Relaxed surfaces of TlTe3Sn2 (P-3m1)

Miller indices refer to the conventional cell with roughly a = 4.5 Å, c = 11.1 Å. A slab's termination, or an adsorbate's site, needn't be the most stable one. Unless it was free, the lattice is the bulk crystal's, which may come from another functional.

A (0001) slab (4 Sn, 6 Te and 2 Tl atoms), relaxed in r2SCAN:
12
Lattice="4.4328 0 0 0 7.6778 0 0 0 26.0102" pbc="T T F"
Tl 0 7.638 7.446
Te 0 2.574 9.352
Te 2.216 6.427 9.42
Sn 2.216 1.337 10.974
Sn 0 5.084 11.241
Te 0 0.014 12.975
Te 2.216 3.825 13.035
Sn 2.216 6.433 14.77
Sn 0 2.502 15.037
Te 0 5.09 16.59
Te 2.216 1.265 16.658
Tl 2.216 3.878 18.564

A (01-13) slab (20 Sn, 30 Te and 10 Tl atoms), relaxed in r2SCAN with the first 22 atoms held:
60
Lattice="4.4328 0 0 0 32.7065 0 0 0 28.0273" pbc="T T F"
Sn 0 9.999 11.701
Sn 2.216 26.352 11.701
Te 2.216 7.886 11.994
Te 0 24.24 11.994
Tl 0 5.407 12.651
Tl 2.216 21.76 12.651
Te 2.216 2.928 13.308
Te 0 19.281 13.308
Sn 0 0.815 13.601
Sn 2.216 17.168 13.601
Te 0 14.935 14.014
Te 2.216 31.289 14.014
Sn 2.216 12.702 14.426
Sn 0 29.056 14.426
Te 0 10.59 14.719
Te 2.216 26.943 14.719
Tl 2.216 8.111 15.376
Tl 0 24.464 15.376
Te 0 5.631 16.033
Te 2.216 21.984 16.033
Sn 2.216 3.519 16.326
Sn 0 19.872 16.326
Tl 0 32.527 7.311
Te 2.216 30.32 7.813
Te 0 13.659 7.911
Te 0 9.464 8.38
Sn 0 27.989 8.377
Sn 2.216 11.73 8.457
Te 2.216 25.897 8.549
Te 0 5.407 9.063
Sn 2.216 7.39 9.166
Sn 0 23.53 9.155
Te 2.216 21.469 9.317
Tl 2.216 2.855 10.037
Tl 0 19.133 9.957
Te 0 0.408 10.543
Te 2.216 16.564 10.603
Sn 2.216 30.924 10.761
Sn 0 14.523 10.85
Te 0 28.678 11.246
Te 2.216 12.222 11.306
Te 2.216 17.649 16.722
Te 0 1.193 16.781
Sn 0 15.348 17.177
Sn 2.216 31.653 17.267
Te 2.216 13.307 17.424
Te 0 29.463 17.484
Tl 2.216 27.016 17.99
Tl 0 10.738 18.07
Te 2.216 8.402 18.71
Sn 0 6.34 18.873
Sn 2.216 22.48 18.862
Te 0 24.464 18.964
Te 2.216 3.974 19.478
Sn 0 1.882 19.65
Sn 2.216 18.14 19.57
Te 0 20.407 19.647
Te 0 16.212 20.116
Te 2.216 32.257 20.214
Tl 0 30.051 20.716

A (01-13) slab (10 Sn, 15 Te and 5 Tl atoms), relaxed in r2SCAN with the first 11 atoms held:
30
Lattice="4.4328 0 0 -2.2164 16.3533 0 0 0 27.3703" pbc="T T F"
Te 2.216 12.232 11.288
Sn 0 9.999 11.701
Te 2.216 7.886 11.994
Tl 0 5.407 12.651
Te 2.216 2.928 13.308
Sn 0 0.815 13.601
Te 0 14.935 14.014
Sn 2.216 12.702 14.426
Te 0 10.59 14.719
Tl 2.216 8.111 15.376
Te 0 5.631 16.033
Tl 2.216 16.185 7.339
Te 0 13.977 7.858
Sn 2.216 11.622 8.388
Te 0 9.53 8.547
Sn 2.216 7.172 9.163
Te 0 5.116 9.294
Tl 2.216 2.785 10
Te 0 0.257 10.599
Sn 0 14.502 10.804
Sn 2.216 3.494 16.392
Te 0 1.25 16.728
Sn 0 15.282 17.233
Te 2.216 13.188 17.474
Tl 0 10.703 18.018
Sn 0 6.156 18.85
Te 2.216 8.139 18.956
Sn 0 1.782 19.575
Te 2.216 4.062 19.634
Te 0 16.254 20.195

A (11-25) slab (14 Sn, 21 Te and 7 Tl atoms), relaxed in r2SCAN with the first 15 atoms held:
42
Lattice="7.6778 0 0 3.8389 16.0501 0 0 0 25.1976" pbc="T T F"
Te 7.678 15.658 10.714
Sn 8.957 12.771 11.022
Te 2.559 10.006 11.448
Tl 3.839 6.868 11.516
Te 5.119 3.73 11.585
Sn 6.398 0.965 12.01
Te 3.839 14.128 12.318
Sn 5.119 11.241 12.626
Tl 7.678 5.338 13.119
Te 6.398 8.476 13.051
Te 1.28 2.2 13.188
Sn 6.398 15.485 13.613
Te 7.678 12.598 13.921
Sn 8.957 9.71 14.229
Te 2.559 6.946 14.654
Sn 2.691 5.607 7.433
Te 3.75 2.903 7.498
Sn 9 15.847 8.078
Te 10.131 13.064 8.321
Te 5.163 6.828 8.411
Tl 3.897 9.959 8.459
Sn 6.196 4.013 8.884
Te 7.573 1.124 9.034
Sn 4.918 14.256 9.575
Te 6.368 11.553 9.822
Tl 7.66 8.441 9.941
Te 1.296 5.318 10.02
Sn 2.593 2.574 10.323
Te 5.117 0.638 14.807
Tl 3.554 3.733 15.089
Sn 10.26 13.896 15.328
Te 3.792 11.085 15.466
Sn 5.319 8.281 15.82
Te 6.164 5.384 16.182
Te 5.179 15.131 16.344
Tl 7.738 2.438 16.413
Sn 6.614 12.53 16.698
Sn 8.626 6.467 16.904
Te 7.887 9.156 17.294
Tl 3.96 0.539 17.864
Te 9.065 13.686 17.914
Te 2.233 4.417 18.136

A (01-14) slab (10 Sn, 15 Te and 5 Tl atoms), relaxed in r2SCAN with the first 12 atoms held:
30
Lattice="4.4328 0 0 0 19.2507 0 0 0 27.2901" pbc="T T F"
Tl 0 6.124 11.83
Te 0 15.75 11.83
Sn 2.216 13.597 12.555
Te 2.216 3.763 12.832
Te 0 11.548 13.144
Sn 0 1.713 13.421
Tl 2.216 9.186 14.146
Te 2.216 18.812 14.146
Sn 0 16.66 14.87
Te 0 6.825 15.147
Te 2.216 14.61 15.46
Sn 2.216 4.775 15.736
Tl 0 19.027 7.373
Te 2.216 16.929 8.15
Sn 0 14.655 9.058
Te 2.216 12.65 9.473
Tl 2.216 3.007 9.673
Sn 0 10.362 10.441
Te 0 0.851 10.501
Te 2.216 8.344 10.869
Sn 2.216 17.845 10.994
Te 0 2.613 16.41
Tl 0 12.226 16.417
Sn 2.216 0.349 17.192
Te 2.216 9.73 17.724
Te 0 17.692 17.731
Sn 0 7.76 17.886
Te 2.216 5.75 18.881
Sn 0 3.497 19.16
Te 2.216 1.667 19.959
